Relaxed structures: Pm-3m TiIr3(100) on Fm-3m Au(100)

5 cells of TiIr3(100) on 9 of Au(100), with [02-1] along [011]; the film is strained by +1.6% and +1.6% in the plane and −1.3% along its normal. The learned potential PET-MAD placed the film on the substrate, for up to three pairs of terminations. DFT then relaxed up to 6 Å on each side of the interface, with the rest of the substrate held and the rest of the film rigid, and the same atoms of each slab alone.

The interface (54 Au, 45 Ir and 15 Ti atoms), relaxed in r2SCAN+rVV10:
114
Lattice="8.722 0 0 0 8.722 0 0 0 35.84" pbc="T T F"
Au 1.456 1.448 6.97
Au 4.364 1.448 6.97
Au 7.271 1.448 6.97
Au 1.456 4.355 6.97
Au 4.364 4.355 6.97
Au 7.271 4.355 6.97
Au 1.456 7.262 6.97
Au 4.364 7.262 6.97
Au 7.271 7.262 6.97
Au 0.001 2.9 9.007
Au 2.908 2.9 9.007
Au 5.816 2.9 9.007
Au 0.001 5.807 9.007
Au 2.908 5.807 9.007
Au 5.816 5.807 9.007
Au 0.001 8.715 9.007
Au 2.908 8.715 9.007
Au 5.816 8.715 9.007
Au 1.46 1.457 11.074
Au 4.368 1.457 11.074
Au 7.275 1.457 11.074
Au 1.46 4.364 11.074
Au 4.368 4.364 11.074
Au 7.275 4.364 11.074
Au 1.46 7.271 11.074
Au 4.368 7.271 11.074
Au 7.275 7.271 11.074
Au 5.852 0.04 13.063
Au 0.043 2.898 13.088
Au 3.001 2.872 13.124
Au 2.869 5.747 13.149
Au 8.696 5.839 13.086
Au 5.737 5.862 13.126
Au 2.878 8.695 13.064
Au 0.004 0.008 13.207
Au 5.869 2.99 13.154
Au 4.564 1.451 15.067
Au 1.51 4.166 15.089
Au 7.236 4.58 15.09
Au 4.166 7.283 15.066
Au 1.677 1.266 15.245
Au 7.053 7.481 15.245
Au 7.511 1.704 15.293
Au 1.219 7.042 15.294
Au 4.369 4.378 15.906
Au 0.004 0.018 17.384
Au 6.028 0.731 17.413
Au 0.765 2.756 17.441
Au 7.966 6.002 17.442
Au 2.703 8.031 17.409
Au 3.547 2.085 17.464
Au 6.662 3.46 17.483
Au 2.069 5.3 17.482
Au 5.186 6.679 17.468
Ir 7.837 1.768 19.437
Ir 0.894 6.992 19.436
Ir 4.365 0.018 19.454
Ir 2.573 3.516 19.495
Ir 6.158 5.244 19.496
Ti 1.746 0.915 19.561
Ti 5.216 2.619 19.62
Ti 0.005 4.38 19.601
Ti 3.514 6.14 19.621
Ti 6.986 7.845 19.562
Ir 0.005 0.019 21.306
Ir 6.115 0.885 21.329
Ir 3.488 1.753 21.334
Ir 0.866 2.627 21.348
Ir 6.985 3.494 21.347
Ir 4.365 4.38 21.308
Ir 1.746 5.266 21.347
Ir 7.865 6.133 21.348
Ir 5.243 7.006 21.335
Ir 2.616 7.875 21.329
Ir 4.366 0.019 23.268
Ti 1.749 0.891 23.292
Ir 7.859 1.756 23.268
Ti 5.236 2.634 23.291
Ir 2.618 3.508 23.264
Ti 0.005 4.38 23.296
Ir 6.113 5.253 23.264
Ti 3.495 6.127 23.291
Ir 0.873 7.004 23.268
Ti 6.982 7.869 23.292
Ir 0.003 0.019 25.131
Ir 6.111 0.891 25.132
Ir 3.492 1.763 25.131
Ir 0.877 2.636 25.132
Ir 6.981 3.508 25.131
Ir 4.366 4.38 25.132
Ir 1.748 5.252 25.131
Ir 7.855 6.124 25.132
Ir 5.236 6.996 25.131
Ir 2.622 7.869 25.132
Ti 1.751 0.894 27.049
Ti 5.24 2.639 27.049
Ti 0.006 4.383 27.049
Ti 3.495 6.128 27.049
Ti 6.984 7.872 27.049
Ir 4.365 0.017 27.059
Ir 7.854 1.762 27.059
Ir 2.621 3.506 27.059
Ir 6.109 5.25 27.059
Ir 0.876 6.995 27.059
Ir 0.01 0.019 28.825
Ir 6.112 0.889 28.825
Ir 3.499 1.764 28.825
Ir 0.878 2.634 28.825
Ir 6.988 3.508 28.825
Ir 4.367 4.378 28.825
Ir 1.754 5.253 28.825
Ir 7.856 6.122 28.825
Ir 5.243 6.997 28.825
Ir 2.623 7.867 28.825

The strained slab of Pm-3m TiIr3(100) alone (45 Ir and 15 Ti atoms), relaxed in r2SCAN+rVV10:
60
Lattice="8.722 0 0 0 8.722 0 0 0 22.4" pbc="T T F"
Ir 4.365 0.021 6.571
Ir 7.854 1.766 6.571
Ir 2.62 3.51 6.571
Ir 6.109 5.255 6.571
Ir 0.876 6.999 6.571
Ti 1.747 0.897 6.665
Ti 5.236 2.642 6.665
Ti 0.003 4.386 6.665
Ti 3.492 6.13 6.665
Ti 6.98 7.875 6.665
Ir 0.003 0.023 8.388
Ir 6.109 0.895 8.388
Ir 3.492 1.767 8.388
Ir 0.876 2.639 8.388
Ir 6.981 3.511 8.388
Ir 4.364 4.384 8.388
Ir 1.748 5.256 8.388
Ir 7.853 6.128 8.388
Ir 5.237 7 8.388
Ir 2.62 7.873 8.388
Ir 4.364 0.023 10.318
Ir 7.853 1.767 10.318
Ir 2.62 3.512 10.318
Ir 6.109 5.256 10.318
Ir 0.876 7.001 10.318
Ti 1.748 0.895 10.352
Ti 5.237 2.64 10.352
Ti 0.003 4.384 10.352
Ti 3.492 6.129 10.352
Ti 6.981 7.873 10.352
Ir 0.002 0.023 12.187
Ir 6.11 0.895 12.188
Ir 3.491 1.767 12.187
Ir 0.876 2.64 12.188
Ir 6.98 3.511 12.187
Ir 4.365 4.384 12.188
Ir 1.746 5.256 12.187
Ir 7.854 6.128 12.188
Ir 5.235 7 12.187
Ir 2.621 7.873 12.188
Ir 4.364 0.021 14.115
Ti 1.75 0.898 14.105
Ir 7.853 1.766 14.115
Ti 5.239 2.643 14.105
Ir 2.619 3.51 14.115
Ti 0.005 4.387 14.105
Ir 6.108 5.254 14.115
Ti 3.494 6.132 14.105
Ir 0.875 6.999 14.115
Ti 6.983 7.876 14.105
Ir 0.009 0.023 15.881
Ir 6.111 0.893 15.881
Ir 3.498 1.768 15.881
Ir 0.877 2.637 15.881
Ir 6.987 3.512 15.881
Ir 4.366 4.382 15.881
Ir 1.753 5.256 15.881
Ir 7.855 6.126 15.881
Ir 5.242 7.001 15.881
Ir 2.622 7.871 15.881

The interface (54 Au, 45 Ir and 15 Ti atoms), relaxed in r2SCAN+rVV10:
114
Lattice="8.722 0 0 0 8.722 0 0 0 35.84" pbc="T T F"
Au 1.456 1.448 6.936
Au 4.364 1.448 6.936
Au 7.271 1.448 6.936
Au 1.456 4.355 6.936
Au 4.364 4.355 6.936
Au 7.271 4.355 6.936
Au 1.456 7.262 6.936
Au 4.364 7.262 6.936
Au 7.271 7.262 6.936
Au 0.001 2.9 8.973
Au 2.908 2.9 8.973
Au 5.816 2.9 8.973
Au 0.001 5.807 8.973
Au 2.908 5.807 8.973
Au 5.816 5.807 8.973
Au 0.001 8.715 8.973
Au 2.908 8.715 8.973
Au 5.816 8.715 8.973
Au 1.46 1.457 11.04
Au 4.368 1.457 11.04
Au 7.275 1.457 11.04
Au 1.46 4.364 11.04
Au 4.368 4.364 11.04
Au 7.275 4.364 11.04
Au 1.46 7.271 11.04
Au 4.368 7.271 11.04
Au 7.275 7.271 11.04
Au 2.946 2.942 13.05
Au 5.856 5.794 13.05
Au 5.793 0.036 13.051
Au 2.84 0.053 13.1
Au 8.704 2.88 13.052
Au 0.088 5.769 13.104
Au 2.966 5.897 13.104
Au 8.682 8.648 13.1
Au 5.825 2.915 13.166
Au 1.282 1.425 15.027
Au 1.654 4.391 15.028
Au 7.308 7.091 15.028
Au 4.342 7.463 15.028
Au 7.078 1.247 15.222
Au 4.16 1.668 15.222
Au 7.498 4.164 15.221
Au 4.582 4.585 15.222
Au 1.472 7.274 15.852
Au 5.131 0.153 17.314
Au 8.597 2.21 17.315
Au 5.835 2.916 17.328
Au 3.073 3.622 17.317
Au 6.543 5.677 17.318
Au 2.381 0.841 17.402
Au 0.568 4.99 17.403
Au 3.763 6.369 17.404
Au 7.912 8.183 17.401
Ir 6.708 1.157 19.44
Ir 4.078 2.043 19.44
Ir 7.595 3.788 19.44
Ir 4.964 4.674 19.441
Ir 0.619 0.312 19.509
Ir 1.475 2.915 19.469
Ir 2.331 5.519 19.509
Ir 8.44 6.421 19.509
Ir 5.836 7.277 19.468
Ir 3.233 8.133 19.509
Ir 5.837 2.915 21.241
Ti 4.959 0.308 21.275
Ir 2.363 1.189 21.283
Ti 8.445 2.038 21.275
Ti 3.228 3.793 21.274
Ir 0.587 4.642 21.283
Ti 6.714 5.524 21.275
Ir 4.11 6.389 21.283
Ti 1.476 7.277 21.271
Ir 7.563 8.165 21.283
Ir 0.602 0.301 23.203
Ir 6.705 1.178 23.205
Ir 4.099 2.047 23.205
Ir 1.476 2.915 23.203
Ir 7.574 3.785 23.205
Ir 4.968 4.653 23.205
Ir 2.349 5.53 23.203
Ir 8.451 6.403 23.203
Ir 5.837 7.277 23.203
Ir 3.222 8.15 23.203
Ti 4.962 0.301 25.017
Ti 8.451 2.046 25.017
Ti 3.218 3.79 25.017
Ti 6.707 5.535 25.017
Ti 1.474 7.279 25.017
Ir 2.348 1.17 25.083
Ir 5.837 2.914 25.083
Ir 0.604 4.659 25.083
Ir 4.093 6.403 25.083
Ir 7.582 8.148 25.083
Ir 0.607 0.297 26.989
Ir 6.71 1.17 26.987
Ir 4.096 2.042 26.989
Ir 1.477 2.914 26.987
Ir 7.585 3.786 26.989
Ir 4.966 4.659 26.987
Ir 2.351 5.53 26.989
Ir 8.455 6.403 26.987
Ir 5.84 7.275 26.989
Ir 3.221 8.148 26.987
Ti 4.967 0.303 28.745
Ti 8.456 2.047 28.745
Ti 3.222 3.792 28.745
Ti 6.711 5.536 28.745
Ti 1.478 7.28 28.745
Ir 2.352 1.168 28.849
Ir 5.841 2.912 28.849
Ir 0.608 4.657 28.849
Ir 4.097 6.401 28.849
Ir 7.585 8.145 28.849

The strained slab of Pm-3m TiIr3(100) alone (45 Ir and 15 Ti atoms), relaxed in r2SCAN+rVV10:
60
Lattice="8.722 0 0 0 8.722 0 0 0 22.4" pbc="T T F"
Ir 0.605 0.3 6.529
Ir 6.709 1.172 6.529
Ir 4.094 2.045 6.53
Ir 1.477 2.917 6.53
Ir 7.583 3.79 6.53
Ir 4.965 4.661 6.529
Ir 2.349 5.534 6.53
Ir 8.454 6.405 6.53
Ir 5.838 7.279 6.529
Ir 3.221 8.15 6.53
Ti 4.965 0.302 8.291
Ir 2.349 1.172 8.303
Ti 8.454 2.046 8.29
Ir 5.838 2.917 8.303
Ti 3.22 3.791 8.29
Ir 0.605 4.661 8.303
Ti 6.709 5.535 8.29
Ir 4.094 6.406 8.303
Ti 1.476 7.279 8.29
Ir 7.582 8.15 8.303
Ir 0.604 0.3 10.232
Ir 6.71 1.172 10.231
Ir 4.093 2.045 10.232
Ir 1.476 2.917 10.232
Ir 7.582 3.789 10.232
Ir 4.965 4.661 10.231
Ir 2.349 5.534 10.232
Ir 8.454 6.405 10.232
Ir 5.837 7.278 10.232
Ir 3.221 8.15 10.231
Ti 4.963 0.303 12.049
Ti 8.452 2.047 12.049
Ti 3.219 3.792 12.049
Ti 6.707 5.536 12.049
Ti 1.474 7.28 12.049
Ir 2.349 1.172 12.114
Ir 5.838 2.916 12.114
Ir 0.605 4.66 12.114
Ir 4.094 6.405 12.114
Ir 7.582 8.149 12.114
Ir 0.608 0.299 14.021
Ir 6.711 1.171 14.019
Ir 4.096 2.043 14.021
Ir 1.478 2.916 14.019
Ir 7.585 3.788 14.021
Ir 4.967 4.66 14.019
Ir 2.352 5.532 14.021
Ir 8.455 6.405 14.019
Ir 5.841 7.276 14.021
Ir 3.222 8.149 14.019
Ti 4.967 0.304 15.777
Ti 8.456 2.049 15.777
Ti 3.223 3.793 15.777
Ti 6.712 5.537 15.777
Ti 1.479 7.282 15.777
Ir 2.353 1.169 15.881
Ir 5.842 2.914 15.881
Ir 0.609 4.658 15.881
Ir 4.097 6.402 15.881
Ir 7.586 8.147 15.881
